Relaxed structures: P63mc GaN(0001)A on P-3m1 ZrS2(0001)

4 cells of GaN(0001)A on 3 of ZrS2(0001), with [2-1-10] along [1-100]; the film is strained by +0.1% and +0.1% in the plane and +0.0% along its normal. The learned potential PET-MAD placed the film on the substrate, for up to three pairs of terminations. DFT then relaxed up to 6 Å on each side of the interface, with the rest of the substrate held and the rest of the film rigid, and the same atoms of each slab alone.

The strained slab of P63mc GaN(0001)A alone (36 Ga and 36 N atoms), relaxed in r2SCAN+rVV10:
72
Lattice="0 6.3703 0 -5.5168 -3.1851 0 0 0 35.84" pbc="T T F"
N -0.956 2.052 6.623
Ga -0.136 0.632 7.731
Ga -2.596 2.052 7.731
Ga -0.136 3.473 7.731
N -4.634 2.053 8.158
Ga -2.795 -1.133 8.344
N -4.61 -1.132 8.622
N -1.887 0.439 8.622
N -1.887 3.666 8.621
Ga -4.633 2.054 10.297
Ga -4.651 -1.131 10.546
Ga -1.866 0.476 10.546
Ga -1.866 3.631 10.546
N -0.019 0.431 11.108
N -2.829 2.054 11.108
N -0.019 3.676 11.108
N -2.794 -1.131 11.151
Ga -2.794 -1.13 13.072
Ga -0.036 0.462 13.072
Ga -2.794 2.055 13.072
Ga -0.036 3.648 13.072
N -4.633 -1.13 13.711
N -1.875 0.462 13.711
N -4.633 2.055 13.711
N -1.875 3.648 13.711
Ga -4.633 -1.13 15.664
Ga -1.875 0.462 15.664
Ga -4.633 2.055 15.664
Ga -1.875 3.648 15.664
N -2.794 -1.13 16.303
N -0.036 0.462 16.303
N -2.794 2.055 16.303
N -0.036 3.648 16.303
Ga -2.794 -1.13 18.255
Ga -0.036 0.462 18.255
Ga -2.794 2.055 18.255
Ga -0.036 3.648 18.255
N -4.633 -1.13 18.894
N -1.875 0.462 18.894
N -4.633 2.055 18.894
N -1.875 3.648 18.894
Ga -4.633 -1.13 20.847
Ga -1.875 0.462 20.847
Ga -4.633 2.055 20.847
Ga -1.875 3.648 20.847
N -2.794 -1.13 21.486
N -0.036 0.462 21.486
N -2.794 2.055 21.486
N -0.036 3.648 21.486
Ga -2.794 -1.13 23.439
Ga -0.036 0.462 23.439
Ga -2.794 2.055 23.439
Ga -0.036 3.648 23.439
N -4.633 -1.13 24.078
N -1.875 0.462 24.078
N -4.633 2.055 24.078
N -1.875 3.648 24.078
Ga -4.646 -1.107 26.026
Ga -1.874 0.462 26.029
Ga -4.645 2.033 26.026
Ga -1.847 3.648 26.027
N -0.035 3.648 26.635
N -2.787 -1.119 26.661
N -0.048 0.463 26.661
N -2.787 2.044 26.66
Ga -5.299 -2.724 28.592
Ga -2.919 -1.352 28.591
Ga -2.916 2.267 28.594
Ga -0.034 3.647 28.654
N -4.648 -1.104 29.197
N -4.648 2.026 29.196
N -1.843 3.646 29.196

The interface (36 Ga, 36 N, 24 S and 12 Zr atoms), relaxed in r2SCAN+rVV10:
108
Lattice="0 6.3703 0 -5.5168 -3.1851 0 0 0 60.48" pbc="T T F"
S -1.84 1.054 7.28
S -3.679 4.239 7.28
S -0.001 4.239 7.28
Zr -3.682 -0.012 8.719
Zr -1.843 3.173 8.719
Zr -0.004 6.358 8.719
S -3.678 2.12 10.152
S 0 2.119 10.152
S -1.839 5.305 10.152
S -3.678 -2.123 13.074
S -1.839 1.062 13.074
S 0 4.247 13.074
Zr -3.678 0 14.515
Zr 0 0 14.515
Zr -1.839 3.185 14.515
S -1.839 -1.062 15.956
S -3.678 2.123 15.956
S 0 2.123 15.956
S -3.678 -2.123 18.931
S -1.839 1.062 18.931
S 0 4.247 18.931
Zr -3.678 0 20.371
Zr 0 0 20.371
Zr -1.839 3.185 20.371
S -1.839 -1.062 21.812
S -3.678 2.123 21.812
S 0 2.123 21.812
S -3.665 -2.063 24.726
S -5.478 1.033 24.726
S -1.89 1.055 24.726
Zr -0.001 0.01 26.068
Zr -1.841 3.195 26.122
Zr -3.681 0.011 26.249
S -0.051 2.081 27.642
S -3.699 2.203 27.642
S -1.77 5.301 27.642
Ga -0.839 1.678 30.13
Ga -3.659 3.086 30.13
Ga -1.028 4.826 30.128
N -0.003 0.012 30.545
N -2.65 1.597 30.584
N -0.052 3.297 30.583
N -2.823 4.697 30.583
Ga -2.801 -1.579 32.507
Ga -5.498 0.046 32.507
Ga -2.742 1.569 32.507
Ga -0.003 0.012 32.583
N -3.68 0.012 33.176
N -0.899 1.617 33.163
N -3.681 3.171 33.163
N -0.945 4.803 33.162
Ga -3.681 0.013 35.117
Ga -0.922 1.605 35.117
Ga -3.681 3.198 35.117
Ga -0.922 4.79 35.117
N -2.761 -1.58 35.756
N -0.003 0.013 35.756
N -2.761 1.605 35.756
N -0.003 3.198 35.756
Ga -2.761 -1.58 37.709
Ga -0.003 0.013 37.709
Ga -2.761 1.605 37.709
Ga -0.003 3.198 37.709
N -3.681 0.013 38.348
N -0.922 1.605 38.348
N -3.681 3.198 38.348
N -0.922 4.79 38.348
Ga -3.681 0.013 40.301
Ga -0.922 1.605 40.301
Ga -3.681 3.198 40.301
Ga -0.922 4.79 40.301
N -2.761 -1.58 40.94
N -0.003 0.013 40.94
N -2.761 1.605 40.94
N -0.003 3.198 40.94
Ga -2.761 -1.58 42.892
Ga -0.003 0.013 42.892
Ga -2.761 1.605 42.892
Ga -0.003 3.198 42.892
N -3.681 0.013 43.532
N -0.922 1.605 43.532
N -3.681 3.198 43.532
N -0.922 4.79 43.532
Ga -3.681 0.013 45.484
Ga -0.922 1.605 45.484
Ga -3.681 3.198 45.484
Ga -0.922 4.79 45.484
N -2.761 -1.58 46.123
N -0.003 0.013 46.123
N -2.761 1.605 46.123
N -0.003 3.198 46.123
Ga -2.761 -1.58 48.083
Ga -0.004 0.016 48.107
Ga -2.757 1.605 48.108
Ga -0.004 3.194 48.107
N -3.676 0.004 48.679
N -0.922 1.605 48.674
N -3.675 3.206 48.679
N -0.932 4.79 48.678
Ga -3.697 0.036 50.689
Ga -0.925 1.602 50.738
Ga -3.697 3.168 50.688
Ga -0.891 4.787 50.685
N -0.007 0.011 51.129
N -2.761 1.602 51.131
N -0.006 3.192 51.13
N -2.762 -1.584 51.278
Ga -2.737 -1.579 53.211

The strained slab of P63mc GaN(0001)A alone (36 Ga and 36 N atoms), relaxed in r2SCAN+rVV10:
72
Lattice="0 6.3703 0 -5.5168 -3.1851 0 0 0 36" pbc="T T F"
Ga -0.951 1.654 6.542
Ga -3.625 3.198 6.543
Ga -0.948 4.747 6.542
N -2.768 -1.565 6.81
N -5.505 0.014 6.811
N -0.002 0.015 6.802
N -2.77 1.591 6.81
Ga -2.78 -1.544 8.753
Ga -5.48 0.015 8.753
Ga -2.781 1.573 8.751
Ga -0.002 0.015 8.873
N -3.68 0.015 9.445
N -0.924 1.611 9.415
N -3.676 3.2 9.414
N -0.924 4.789 9.414
Ga -3.68 0.016 11.377
Ga -0.922 1.609 11.377
Ga -3.68 3.201 11.377
Ga -0.922 4.794 11.377
N -2.761 -1.576 12.016
N -0.002 0.016 12.016
N -2.761 1.609 12.016
N -0.002 3.201 12.016
Ga -2.761 -1.576 13.969
Ga -0.002 0.016 13.969
Ga -2.761 1.609 13.969
Ga -0.002 3.201 13.969
N -3.68 0.016 14.608
N -0.922 1.609 14.608
N -3.68 3.201 14.608
N -0.922 4.794 14.608
Ga -3.68 0.016 16.56
Ga -0.922 1.609 16.56
Ga -3.68 3.201 16.56
Ga -0.922 4.794 16.56
N -2.761 -1.576 17.2
N -0.002 0.016 17.2
N -2.761 1.609 17.2
N -0.002 3.201 17.2
Ga -2.761 -1.576 19.152
Ga -0.002 0.016 19.152
Ga -2.761 1.609 19.152
Ga -0.002 3.201 19.152
N -3.68 0.016 19.791
N -0.922 1.609 19.791
N -3.68 3.201 19.791
N -0.922 4.794 19.791
Ga -3.68 0.016 21.744
Ga -0.922 1.609 21.744
Ga -3.68 3.201 21.744
Ga -0.922 4.794 21.744
N -2.761 -1.576 22.383
N -0.002 0.016 22.383
N -2.761 1.609 22.383
N -0.002 3.201 22.383
Ga -2.761 -1.577 24.343
Ga -0.004 0.019 24.367
Ga -2.756 1.608 24.367
Ga -0.004 3.197 24.367
N -3.675 0.007 24.938
N -0.921 1.609 24.934
N -3.675 3.21 24.939
N -0.931 4.793 24.937
Ga -3.696 0.04 26.949
Ga -3.697 3.172 26.948
Ga -0.891 4.791 26.945
Ga -0.924 1.606 26.997
N -0.006 0.014 27.389
N -2.761 1.605 27.391
N -0.006 3.196 27.39
N -2.761 -1.58 27.538
Ga -2.737 -1.575 29.471
